Relaxed structures: In0.4375Ga0.5625As/In0.5625Ga0.4375As on In0.375Al0.625As(001)

Each layer is strained to the substrate's lattice, and an alloy is one quasirandom cell.

Bulk In0.5625Ga0.4375As, strained in its (001) plane (16 As, 7 Ga and 9 In atoms), relaxed in r2SCAN+rVV10:
32
Lattice="8.235 0 0 0 8.235 0 0 0 11.9366" pbc="T T T"
In 8.203 4.15 0.794
Ga 4.161 4.157 0.797
In 4.154 8.198 0.805
In 8.194 8.188 0.806
As 2.156 4.222 2.21
As 6.089 4.12 2.324
As 2.056 8.126 2.355
As 6.173 0.004 2.467
Ga 2.075 6.118 3.744
In 2.074 2.108 3.756
Ga 6.159 2.114 3.77
Ga 6.16 6.127 3.757
As -0.001 6.071 5.113
As 4.116 6.085 5.138
As 4.221 2.153 5.249
As 8.129 2.161 5.222
Ga 8.198 4.154 6.647
Ga 4.151 4.157 6.651
In 4.152 8.2 6.665
In 8.192 8.199 6.663
As 2.059 4.122 7.974
As 6.173 4.223 8.092
As 2.065 0.007 8.182
As 6.16 8.132 8.3
In 2.084 2.127 9.672
In 6.154 2.117 9.678
In 2.083 6.118 9.666
Ga 6.16 6.119 9.669
As 8.132 6.159 11.097
As 0.004 2.059 11.218
As 4.227 6.069 11.191
As 4.118 2.167 11.314

A superlattice of the two layers (48 As, 25 Ga and 23 In atoms), relaxed in r2SCAN:
96
Lattice="8.235 0 0 0 8.235 0 0 0 35.4803" pbc="T T T"
Ga 4.153 4.148 0.735
In 8.2 4.15 0.749
In 8.202 8.195 0.708
Ga 4.154 8.2 0.779
As 2.166 4.2 2.159
As 2.138 8.149 2.183
As 6.066 4.131 2.267
As 6.1 8.22 2.29
Ga 2.111 6.16 3.623
In 2.102 2.071 3.672
Ga 6.121 2.074 3.653
Ga 6.129 6.161 3.663
As 0.007 6.092 4.96
As 8.119 2.153 5.072
As 4.114 6.176 5.089
As 4.226 2.052 5.201
Ga 4.143 4.15 6.512
Ga 8.191 4.16 6.491
Ga 4.153 8.196 6.521
In 8.199 8.203 6.516
As 2.058 4.118 7.827
As 2.167 0.002 7.922
As 6.158 4.225 7.945
As 6.066 8.132 8.037
In 2.126 2.086 9.476
In 6.122 2.084 9.481
In 2.114 6.151 9.473
Ga 6.12 6.157 9.476
As 8.129 6.181 10.855
As 0.009 2.048 10.971
As 4.225 6.151 11.056
As 4.123 2.075 11.174
Ga 4.158 4.149 12.52
In 8.199 4.152 12.48
Ga 4.156 8.196 12.485
In 8.199 8.193 12.51
As 2.15 4.228 13.916
As 2.175 8.122 13.927
As 6.059 0.004 14.041
As 6.089 4.111 14.032
In 2.115 2.066 15.387
Ga 6.109 2.067 15.435
Ga 2.123 6.167 15.404
Ga 6.122 6.168 15.398
As 8.23 6.192 16.684
As 8.144 2.035 16.792
As 4.137 6.101 16.864
As 4.199 2.142 16.973
In 8.205 4.15 18.307
Ga 4.158 4.156 18.375
In 4.151 8.203 18.434
In 8.194 8.193 18.373
As 2.139 4.198 19.774
As 6.106 4.137 19.881
As 2.039 8.143 19.95
As 6.19 8.229 20.058
Ga 6.167 2.121 21.339
Ga 2.066 6.112 21.31
Ga 6.167 6.124 21.348
In 2.066 2.113 21.358
As 0.004 6.07 22.703
As 4.111 6.083 22.715
As 4.23 2.154 22.829
As 8.122 2.163 22.816
Ga 4.152 4.157 24.238
Ga 8.199 4.156 24.237
In 4.151 8.199 24.256
In 8.193 8.198 24.258
As 2.057 4.124 25.563
As 6.177 4.224 25.681
As 2.064 0.009 25.784
As 6.162 8.131 25.899
In 2.077 2.137 27.271
In 6.165 2.124 27.277
In 2.074 6.113 27.267
Ga 6.168 6.112 27.268
As 8.13 6.137 28.72
As 0.006 2.077 28.841
As 4.228 6.054 28.775
As 4.119 2.185 28.898
Ga 4.161 4.16 30.346
In 4.153 8.2 30.284
In 8.191 8.187 30.343
In 8.201 4.149 30.4
As 2.184 4.233 31.8
As 6.056 4.115 31.918
As 2.083 8.119 31.851
As 6.14 0.009 31.967
In 2.121 2.07 33.283
Ga 6.107 2.069 33.338
Ga 2.126 6.166 33.31
Ga 6.121 6.171 33.301
As 8.23 6.151 34.571
As 8.147 2.075 34.675
As 4.141 6.186 34.791
As 4.197 2.046 34.896
